Relaxed point defects in Lu2O2S (P-3m1)

Each is one defect in a periodic cell, named by the atoms that it adds and removes. Nearby atoms may have rearranged, and its site needn't be the most stable one. Unless it was free, the lattice is the bulk crystal's, which may come from another functional.

Lu in place of one S atom (Lu25O24S11, charge +3), loosely relaxed in r2SCAN:
60
Lattice="7.3998 0 -6.4775 -3.6999 6.4084 -6.4775 3.6999 6.4084 6.4775" pbc="T T T"
O 3.714 8.57 -8.869
O 1.812 5.299 -8.844
O 5.583 5.301 -8.689
Lu 1.874 7.492 -8.305
Lu 5.521 7.487 -8.239
Lu 3.67 4.315 -8.142
S 1.827 3.219 -6.458
S 5.552 3.18 -6.459
S 3.678 6.465 -6.458
S 7.395 6.476 -6.474
S 5.621 9.778 -6.51
S -0.135 6.352 -6.449
Lu 0.016 8.461 -4.765
Lu 3.73 2.158 -4.673
Lu 5.561 5.386 -4.662
Lu 7.405 8.612 -4.677
Lu 7.401 2.142 -4.634
Lu 1.924 5.315 -4.621
Lu 3.671 8.58 -4.64
Lu 5.347 11.797 -4.54
O 7.463 11.026 -4.421
Lu -1.56 5.343 -4.259
O 5.564 1.057 -4.071
O 3.744 4.281 -4.085
O 7.385 4.274 -4.12
O 1.869 7.455 -4.114
O 5.555 7.56 -4.113
O -1.856 7.445 -4.041
O 3.506 10.764 -3.993
O 0.152 4.185 -3.948
O 9.206 5.367 -2.509
O -0.013 8.42 -2.497
O 7.401 8.715 -2.469
O 0.004 2.084 -2.369
O 3.748 2.161 -2.422
O 1.89 5.341 -2.367
O 5.558 5.418 -2.424
O 3.682 8.582 -2.41
Lu -0.221 10.483 -2.25
O 1.493 11.801 -2.004
Lu 1.906 1.187 -1.904
Lu 7.364 4.316 -1.875
Lu 1.862 7.451 -1.859
Lu 9.217 7.509 -1.872
Lu 5.555 7.551 -1.872
Lu 3.748 4.306 -1.84
Lu 3.623 10.67 -1.774
Lu 0.083 4.217 -1.69
S 1.87 3.155 -0.006
S 5.576 3.196 -0.042
S 7.409 6.436 -0.04
S 3.694 6.454 -0.041
S 1.879 9.586 0.034
Lu 0.519 11.838 0.024
Lu 5.49 5.374 1.624
Lu 1.781 5.402 1.72
Lu 3.728 8.503 1.853
O 3.68 4.24 2.186
O 5.593 7.415 2.4
O 1.826 7.522 2.378

Lu in place of one S atom (Lu25O24S11, charge +5), loosely relaxed in r2SCAN:
60
Lattice="7.3998 0 -6.4775 -3.6999 6.4084 -6.4775 3.6999 6.4084 6.4775" pbc="T T T"
O 5.537 5.218 -8.822
O 3.771 8.601 -8.807
O 1.799 5.267 -8.716
Lu 5.519 7.37 -8.313
Lu 1.919 7.5 -8.239
Lu 3.674 4.323 -8.04
Lu 7.199 11.824 -6.631
S -0.022 6.352 -6.463
S 1.919 9.607 -6.512
S 5.631 3.109 -6.435
S 3.744 6.447 -6.427
S 5.596 9.709 -6.418
Lu 0.015 8.393 -4.825
Lu 7.346 8.47 -4.756
Lu 3.759 2.155 -4.638
Lu 1.927 5.281 -4.62
Lu 5.603 5.36 -4.606
Lu 3.643 8.562 -4.585
O 7.33 11.466 -4.596
Lu 7.437 2.239 -4.493
Lu -1.624 5.3 -4.465
Lu 5.23 11.796 -4.311
O -1.912 7.407 -4.158
O 3.787 4.271 -4.074
O 1.881 7.422 -4.113
O 5.527 7.498 -4.087
O 5.618 1.061 -4.039
O 0.114 4.139 -3.998
O 7.56 4.366 -3.988
O 3.37 10.755 -3.853
O -0.038 8.286 -2.552
O 7.362 8.797 -2.568
O 3.796 2.142 -2.408
O 1.895 5.284 -2.376
O 5.627 5.393 -2.366
O 3.668 8.558 -2.357
O -0.011 1.998 -2.335
Lu -0.01 10.345 -2.341
O 9.553 5.431 -2.056
Lu 9.118 7.623 -1.994
Lu 1.957 1.151 -1.909
Lu 1.851 7.383 -1.876
Lu 5.545 7.548 -1.868
Lu 0.058 4.192 -1.771
Lu 3.778 4.276 -1.842
Lu 7.46 4.335 -1.768
O 1.352 11.899 -1.79
Lu 3.593 10.636 -1.644
S 3.705 6.468 -0.069
S 1.823 3.101 -0.02
S -0.014 6.39 -0.027
S 7.575 6.456 0
S 1.68 9.683 0.045
S 5.537 9.558 0.054
Lu 5.517 5.375 1.544
Lu 1.861 5.367 1.607
Lu 3.742 8.465 1.862
O 3.719 4.219 2.138
O 1.793 7.427 2.339
O 5.614 7.383 2.399

Lu in place of one S atom (Lu25O24S11, charge -1, atomic moments summing to 1.4 μB), loosely relaxed in r2SCAN:
60
Lattice="7.3998 0 -6.4775 -3.6999 6.4084 -6.4775 3.6999 6.4084 6.4775" pbc="T T T"
O 3.653 8.525 -8.851
O 1.785 5.351 -8.808
O 5.511 5.352 -8.718
Lu 3.662 4.266 -8.334
Lu 1.813 7.492 -8.279
Lu 5.565 7.551 -8.237
S 1.844 3.213 -6.481
S 5.517 3.182 -6.487
S -0.073 6.401 -6.473
S 3.684 6.435 -6.466
S 7.391 6.435 -6.489
S 1.868 9.612 -6.489
S 5.628 9.735 -6.512
Lu 7.358 2.036 -4.706
Lu 5.526 5.326 -4.68
Lu 0.063 8.499 -4.668
Lu 3.76 8.572 -4.657
Lu 3.661 2.161 -4.644
Lu 1.846 5.372 -4.61
Lu 7.434 8.547 -4.618
Lu 5.399 11.826 -4.544
Lu -1.408 5.646 -4.27
O 7.331 4.222 -4.143
O 3.697 4.275 -4.081
O 1.968 7.523 -4.107
O 5.582 7.477 -4.097
O 7.3 10.684 -4.127
O 5.46 1.108 -4.032
O 0.12 4.145 -4.023
O -1.839 7.726 -3.969
O 3.587 10.684 -4.035
O 9.112 5.313 -2.532
O -0.033 2.138 -2.387
O 3.664 2.153 -2.383
O 1.913 5.325 -2.371
O 5.537 5.353 -2.424
O 3.745 8.547 -2.407
O 7.429 8.54 -2.394
O 0.066 8.577 -2.416
O 1.734 11.706 -2.3
Lu -0.164 10.654 -2.165
Lu 7.342 4.247 -1.893
Lu 1.857 7.455 -1.873
Lu 1.782 1.097 -1.826
Lu 0.041 4.267 -1.778
Lu 3.709 4.267 -1.819
Lu 9.306 7.406 -1.776
Lu 5.575 7.482 -1.835
Lu 3.642 10.652 -1.793
S 1.841 3.189 -0.025
S 3.705 6.405 -0.031
S 7.366 6.392 0.002
S 1.918 9.479 0.006
Lu 0.508 11.653 0.253
Lu 1.755 5.336 1.723
Lu 5.518 5.357 1.77
Lu 3.692 8.5 1.838
O 3.655 4.286 2.218
O 1.859 7.44 2.399
O 5.541 7.436 2.405

Lu in place of one S atom (Lu25O24S11, charge -3, atomic moments summing to 1.3 μB), loosely relaxed in r2SCAN:
60
Lattice="7.3998 0 -6.4775 -3.6999 6.4084 -6.4775 3.6999 6.4084 6.4775" pbc="T T T"
O 3.657 8.532 -8.868
O 5.53 5.287 -8.832
O 1.741 5.375 -8.781
Lu 3.652 4.286 -8.433
Lu 1.826 7.51 -8.287
Lu 5.606 7.527 -8.318
S 5.593 9.689 -6.573
S 1.852 3.218 -6.498
S 5.508 3.176 -6.502
S 3.735 6.428 -6.505
S 0.093 6.475 -6.499
Lu 7.353 1.919 -4.706
Lu 5.527 5.283 -4.692
Lu 3.815 8.585 -4.67
Lu 3.601 2.196 -4.627
Lu 1.832 5.426 -4.622
Lu 7.419 8.435 -4.627
Lu 0.138 8.522 -4.632
Lu 5.32 11.906 -4.495
Lu -1.337 5.785 -4.393
O 0.135 4.155 -4.065
O 7.329 4.222 -4.141
O 3.687 4.291 -4.078
O 5.576 7.418 -4.095
O 2.053 7.555 -4.102
O 6.986 10.447 -4.116
O 5.364 1.184 -4.021
O -1.782 7.877 -3.993
O 3.568 10.654 -4.028
O 9.12 5.294 -2.521
O -0.034 2.148 -2.375
O 3.616 2.166 -2.361
O 1.943 5.332 -2.372
O 5.536 5.333 -2.418
O 3.779 8.549 -2.389
O 7.442 8.479 -2.392
O 0.127 8.649 -2.383
O 1.814 11.719 -2.352
Lu -0.104 10.731 -2.099
Lu 7.354 4.226 -1.907
Lu 1.856 7.459 -1.886
Lu 0.036 4.304 -1.848
Lu 3.703 4.261 -1.809
Lu 9.323 7.396 -1.77
Lu 5.583 7.464 -1.828
Lu 3.648 10.653 -1.774
Lu 1.76 1.04 -1.737
S 1.836 3.205 -0.029
S 5.588 3.225 -0.011
S -0.004 6.407 -0.028
S 3.703 6.41 -0.025
S 7.345 6.398 0.01
S 1.898 9.506 0.026
Lu 0.324 11.573 0.522
Lu 1.76 5.288 1.737
Lu 5.523 5.368 1.794
Lu 3.684 8.511 1.85
O 3.676 4.318 2.259
O 1.88 7.403 2.398
O 5.516 7.445 2.426

Lu in place of one S atom (Lu25O24S11, charge +2, atomic moments summing to 0.9 μB), relaxed in r2SCAN:
60
Lattice="7.3998 0 -6.4775 -3.6999 6.4084 -6.4775 3.6999 6.4084 6.4775" pbc="T T T"
O 3.704 8.573 -8.861
O 1.806 5.332 -8.84
O 5.591 5.338 -8.666
Lu 1.853 7.505 -8.296
Lu 3.676 4.319 -8.225
Lu 5.52 7.509 -8.235
S 1.833 3.229 -6.473
S 5.538 3.201 -6.463
S -0.154 6.35 -6.458
S 3.677 6.462 -6.464
S 7.398 6.481 -6.469
S 5.657 9.793 -6.505
Lu 0.007 8.465 -4.774
Lu 7.382 2.127 -4.662
Lu 3.713 2.164 -4.663
Lu 5.555 5.38 -4.667
Lu 3.685 8.582 -4.65
Lu 1.914 5.322 -4.632
Lu 7.415 8.604 -4.645
Lu 5.407 11.825 -4.558
Lu -1.575 5.371 -4.257
O 7.479 10.921 -4.261
O 3.731 4.286 -4.079
O 7.378 4.274 -4.123
O 1.869 7.463 -4.126
O 5.556 7.552 -4.108
O 5.538 1.093 -4.046
O 0.146 4.202 -3.96
O -1.864 7.474 -4.039
O 3.562 10.749 -4.026
O 9.196 5.372 -2.504
O -0.004 8.42 -2.501
O -0.005 2.113 -2.377
O 3.713 2.163 -2.403
O 1.886 5.351 -2.371
O 5.554 5.407 -2.423
O 3.685 8.579 -2.419
O 7.401 8.668 -2.437
Lu -0.221 10.492 -2.274
O 1.563 11.746 -2.148
Lu 1.865 1.158 -1.884
Lu 7.364 4.313 -1.876
Lu 1.866 7.457 -1.862
Lu 5.554 7.538 -1.856
Lu 3.733 4.303 -1.829
Lu 9.238 7.506 -1.829
Lu 3.632 10.678 -1.801
Lu 0.077 4.23 -1.699
S 1.854 3.169 -0.014
S 5.577 3.206 -0.035
S 3.704 6.449 -0.035
S 7.396 6.435 -0.024
S 1.908 9.547 0.034
Lu 0.534 11.741 0.007
Lu 1.775 5.405 1.718
Lu 5.501 5.372 1.694
Lu 3.723 8.516 1.851
O 3.663 4.243 2.151
O 5.579 7.435 2.4
O 1.838 7.516 2.391

Lu in place of one S atom (Lu25O24S11, charge -2, atomic moments summing to 1.9 μB), loosely relaxed in r2SCAN:
60
Lattice="7.3998 0 -6.4775 -3.6999 6.4084 -6.4775 3.6999 6.4084 6.4775" pbc="T T T"
O 3.67 8.521 -8.869
O 5.497 5.322 -8.841
O 1.773 5.37 -8.784
Lu 3.655 4.26 -8.373
Lu 1.823 7.51 -8.278
Lu 5.6 7.521 -8.296
S 1.851 3.21 -6.485
S 5.512 3.182 -6.502
S 3.733 6.432 -6.49
S 0.101 6.467 -6.505
S 5.601 9.705 -6.546
Lu 7.359 2.012 -4.707
Lu 5.525 5.304 -4.688
Lu 0.117 8.508 -4.661
Lu 3.794 8.58 -4.664
Lu 3.626 2.18 -4.629
Lu 1.855 5.412 -4.622
Lu 7.411 8.479 -4.619
Lu 5.295 11.866 -4.494
Lu -1.298 5.742 -4.402
O 0.148 4.142 -4.054
O 7.331 4.216 -4.145
O 3.701 4.281 -4.077
O 5.574 7.439 -4.09
O 2.027 7.55 -4.1
O 7.069 10.545 -4.099
O 5.417 1.15 -4.027
O -1.809 7.79 -4.004
O 3.554 10.659 -4.02
O 9.122 5.297 -2.527
O -0.033 2.135 -2.374
O 3.635 2.16 -2.368
O 1.935 5.332 -2.371
O 5.543 5.338 -2.418
O 7.434 8.497 -2.389
O 0.098 8.616 -2.405
O 3.763 8.556 -2.385
O 1.784 11.713 -2.334
Lu -0.117 10.694 -2.137
Lu 7.355 4.231 -1.895
Lu 1.859 7.459 -1.879
Lu 0.03 4.295 -1.837
Lu 3.707 4.263 -1.813
Lu 9.311 7.4 -1.779
Lu 5.573 7.47 -1.825
Lu 3.645 10.663 -1.763
Lu 1.775 1.046 -1.747
S 1.835 3.203 -0.029
S 5.587 3.224 -0.013
S -0.01 6.417 -0.027
S 3.699 6.412 -0.026
S 7.349 6.398 0.009
S 1.884 9.517 0.022
Lu 0.322 11.581 0.474
Lu 1.757 5.312 1.723
Lu 5.512 5.369 1.783
Lu 3.69 8.502 1.849
O 3.662 4.304 2.237
O 1.864 7.421 2.394
O 5.526 7.441 2.426

Lu in place of one S atom (Lu25O24S11, charge -4, atomic moments summing to 0.7 μB), loosely relaxed in r2SCAN:
60
Lattice="7.3998 0 -6.4775 -3.6999 6.4084 -6.4775 3.6999 6.4084 6.4775" pbc="T T T"
O 3.662 8.509 -8.867
O 5.492 5.3 -8.829
O 1.766 5.366 -8.79
Lu 3.653 4.26 -8.408
Lu 1.821 7.501 -8.286
Lu 5.637 7.534 -8.313
S 5.592 9.695 -6.568
S 1.862 3.21 -6.487
S 5.513 3.175 -6.507
S 3.733 6.428 -6.498
S 0.089 6.469 -6.497
S 1.886 9.629 -6.48
Lu 7.368 1.93 -4.711
Lu 5.528 5.289 -4.692
Lu 3.799 8.594 -4.669
Lu 3.643 2.207 -4.631
Lu 1.825 5.414 -4.613
Lu 0.14 8.499 -4.624
Lu 7.385 8.465 -4.64
Lu 5.336 11.884 -4.52
Lu -1.35 5.768 -4.392
O 7.316 4.212 -4.151
O 0.134 4.146 -4.073
O 3.691 4.299 -4.075
O 5.557 7.421 -4.098
O 2.053 7.546 -4.095
O 7.047 10.492 -4.12
O 5.393 1.159 -4.028
O -1.782 7.862 -3.988
O 3.572 10.66 -4.027
O 9.045 5.275 -2.529
O -0.049 2.221 -2.36
O 3.652 2.172 -2.361
O 1.954 5.334 -2.363
O 5.527 5.332 -2.416
O 3.776 8.546 -2.388
O 7.407 8.494 -2.397
O 0.134 8.683 -2.37
O 1.866 11.678 -2.317
Lu -0.13 10.818 -2.147
Lu 7.324 4.207 -1.911
Lu 0.034 4.342 -1.853
Lu 1.842 7.47 -1.878
Lu 1.706 1.016 -1.778
Lu 3.7 4.252 -1.798
Lu 9.36 7.367 -1.811
Lu 5.58 7.461 -1.825
Lu 3.669 10.64 -1.76
S 1.823 3.202 -0.039
S -0.008 6.407 -0.022
S 3.703 6.405 -0.012
S 7.34 6.395 0.007
S 1.936 9.483 0.051
Lu 0.354 11.555 0.467
Lu 1.792 5.325 1.75
Lu 5.48 5.402 1.84
Lu 3.677 8.454 1.898
O 3.661 4.229 2.224
O 1.791 7.451 2.383
O 5.598 7.493 2.42

One O vacancy (Lu48O47S24, charge +2), relaxed in r2SCAN:
119
Lattice="11.0997 6.4084 0 0 12.8168 0 0 0 12.955" pbc="T T T"
S 5.529 3.201 0.005
S 3.686 6.394 0.004
S 7.433 6.429 0.032
S 1.842 9.632 0.004
S 5.569 9.61 0.005
S 3.665 12.837 0.032
S 7.411 12.803 0.004
S 11.098 12.778 0.032
S 9.255 16.04 0.004
Lu 11.098 8.545 1.576
Lu 3.688 2.136 1.849
Lu 1.844 5.332 1.849
Lu 5.543 5.337 1.817
Lu 9.253 5.349 1.848
Lu 3.699 8.545 1.804
Lu 7.409 8.545 1.849
Lu -0.001 8.552 1.817
Lu 5.555 11.745 1.817
Lu 9.254 11.741 1.849
Lu 1.844 11.758 1.848
Lu 7.399 14.953 1.804
O 3.676 4.26 2.409
O 7.394 4.275 2.39
O 1.844 7.479 2.39
O 5.549 7.472 2.39
O 3.703 10.684 2.389
O 7.422 10.668 2.409
O 5.549 13.88 2.391
O 9.253 13.889 2.39
O 11.098 17.117 2.408
O 1.689 1.161 2.554
O 9.407 7.57 2.554
O 11.098 10.498 2.554
O 5.532 5.331 4.07
O 1.852 5.397 4.082
O 3.698 8.545 4.061
O 7.348 8.52 4.082
O -0.001 8.565 4.069
O 1.896 11.718 4.081
O 5.565 11.739 4.07
O 9.245 11.806 4.082
O 3.749 14.928 4.083
O 7.399 14.953 4.062
O 9.201 18.126 4.081
Lu 3.697 4.273 4.65
Lu 1.857 7.526 4.642
Lu 5.502 7.46 4.642
Lu 3.737 10.649 4.641
Lu 0 10.684 4.649
Lu 7.4 10.68 4.65
Lu 5.595 13.868 4.642
Lu 9.241 13.935 4.642
Lu 7.36 17.058 4.642
Lu 9.053 7.364 4.741
Lu 11.098 10.907 4.741
Lu 2.044 13.772 4.742
S -0.001 0.084 6.345
S 1.776 3.163 6.346
S 9.32 9.571 6.346
S 3.679 6.401 6.478
S 7.35 6.381 6.483
S -0.001 6.465 6.484
S 1.851 9.634 6.478
S 5.565 9.601 6.478
S 3.746 12.789 6.483
S 7.417 12.809 6.478
S 5.532 16.009 6.479
S 9.246 16.042 6.478
Lu 5.528 5.328 8.314
Lu 9.229 5.331 8.306
Lu 1.847 5.362 8.307
Lu 3.699 8.544 8.307
Lu 7.38 8.533 8.306
Lu 11.098 8.544 8.292
Lu 1.867 11.739 8.306
Lu 5.568 11.737 8.314
Lu 9.25 11.77 8.307
Lu 3.717 14.941 8.306
Lu 7.399 14.953 8.307
Lu 11.098 14.976 8.314
O 1.845 1.07 8.835
O 9.252 7.479 8.835
O 11.099 10.677 8.836
O 3.668 4.255 8.855
O 7.392 4.276 8.878
O 1.843 7.482 8.878
O 5.548 7.468 8.878
O 3.705 10.684 8.878
O 7.429 10.664 8.855
O 5.55 13.877 8.878
O 9.255 13.89 8.878
O 11.099 17.124 8.854
O -0.001 2.137 10.537
O 1.841 5.344 10.545
O 9.243 5.346 10.545
O 7.4 8.537 10.545
O 1.855 11.754 10.545
O 9.256 11.752 10.545
O 3.698 14.946 10.545
O 5.541 5.336 10.56
O 3.699 8.545 10.56
O -0.001 8.555 10.56
O 5.557 11.744 10.56
O 7.399 14.953 10.561
Lu -0.001 4.277 11.099
Lu 3.696 4.272 11.12
Lu 7.397 4.271 11.135
Lu 1.851 7.481 11.135
Lu 5.546 7.476 11.135
Lu 9.245 7.475 11.099
Lu 0 10.684 11.12
Lu 3.701 10.679 11.135
Lu 7.401 10.68 11.12
Lu 1.853 13.884 11.099
Lu 5.552 13.885 11.135
Lu 9.248 13.889 11.135
S 1.862 3.212 12.935
S 9.235 9.621 12.935
S -0.001 12.802 12.934

One S vacancy (Lu48O48S23, charge +2), relaxed in r2SCAN:
119
Lattice="11.0997 6.4084 0 0 12.8168 0 0 0 12.955" pbc="T T T"
S 1.815 3.144 -0.001
S 5.549 3.204 -0.001
S 0 6.408 -0.001
S 3.7 6.408 -0.001
S 7.47 6.408 -0.001
S 5.549 9.612 -0.001
S 9.285 9.552 0
S 1.814 9.673 -0.001
S 3.629 12.817 -0.001
S 7.399 12.816 0
S 9.284 16.081 -0.001
Lu 3.683 2.126 1.818
Lu 5.526 5.329 1.832
Lu 1.852 5.366 1.833
Lu 3.721 8.529 1.832
Lu 7.417 8.534 1.818
Lu 0 8.563 1.818
Lu 5.573 11.737 1.833
Lu 9.248 11.774 1.833
Lu 7.378 14.937 1.833
Lu 0 2.241 1.918
Lu 9.158 5.287 1.918
Lu 1.941 11.695 1.918
O 1.763 1.017 2.34
O 9.337 7.426 2.341
O -0.001 10.78 2.34
O 7.359 4.248 2.425
O 0 4.318 2.426
O 3.681 4.261 2.391
O 1.85 7.498 2.391
O 5.569 7.465 2.391
O 3.74 10.657 2.426
O 7.419 10.67 2.391
O 5.531 13.873 2.391
O 9.249 13.907 2.391
O 3.663 2.114 4.055
O 0 2.171 4.104
O 5.53 5.333 4.078
O 9.219 5.323 4.104
O 1.854 5.361 4.078
O 3.716 8.531 4.078
O 7.437 8.523 4.055
O 0 8.587 4.055
O 1.88 11.731 4.104
O 5.57 11.741 4.078
O 9.247 11.77 4.078
O 7.383 14.939 4.078
Lu 3.683 4.27 4.649
Lu 1.856 7.492 4.649
Lu 5.56 7.463 4.649
Lu 7.416 10.679 4.65
Lu 5.54 13.872 4.649
Lu 9.243 13.9 4.65
Lu 1.843 1.064 4.66
Lu 0 4.314 4.686
Lu 7.364 4.252 4.686
Lu 9.257 7.472 4.66
Lu 0 10.689 4.66
Lu 3.736 10.66 4.686
S 0 0 6.477
S 1.848 3.201 6.477
S 5.549 3.204 6.477
S 0 6.408 6.477
S 3.7 6.408 6.477
S 7.403 6.408 6.477
S 1.848 9.615 6.477
S 5.55 9.612 6.477
S 9.251 9.609 6.477
S 3.696 12.816 6.477
S 7.399 12.816 6.477
S 9.251 16.024 6.477
Lu 0 2.128 8.293
Lu 3.735 2.156 8.268
Lu 1.856 5.324 8.304
Lu 9.256 5.344 8.293
Lu 5.559 5.353 8.304
Lu -0.001 8.502 8.268
Lu 3.683 8.545 8.304
Lu 7.364 8.565 8.267
Lu 9.243 11.733 8.305
Lu 1.842 11.752 8.293
Lu 5.539 11.761 8.304
Lu 7.416 14.954 8.304
O 1.88 1.085 8.849
O 9.219 7.494 8.85
O -0.001 10.645 8.85
O 0 4.229 8.899
O 3.716 4.285 8.875
O 7.437 4.293 8.899
O 1.853 7.455 8.875
O 5.53 7.484 8.875
O 3.662 10.701 8.899
O 7.383 10.694 8.876
O 5.569 13.892 8.876
O 9.245 13.863 8.876
O 3.74 2.159 10.528
O -0.001 8.498 10.528
O 7.359 8.568 10.528
O 0 2.036 10.613
O 1.85 5.318 10.562
O 5.568 5.352 10.562
O 9.337 5.391 10.613
O 3.68 8.555 10.562
O 9.249 11.726 10.563
O 1.762 11.799 10.613
O 5.53 11.76 10.563
O 7.419 14.963 10.563
Lu 1.942 1.121 11.036
Lu 9.158 7.53 11.036
Lu -0.001 10.575 11.036
Lu 0 4.253 11.136
Lu 3.721 4.287 11.121
Lu 7.416 4.282 11.136
Lu 1.852 7.45 11.121
Lu 5.526 7.488 11.121
Lu 3.682 10.691 11.135
Lu 7.378 10.696 11.121
Lu 5.573 13.896 11.121
Lu 9.247 13.859 11.121
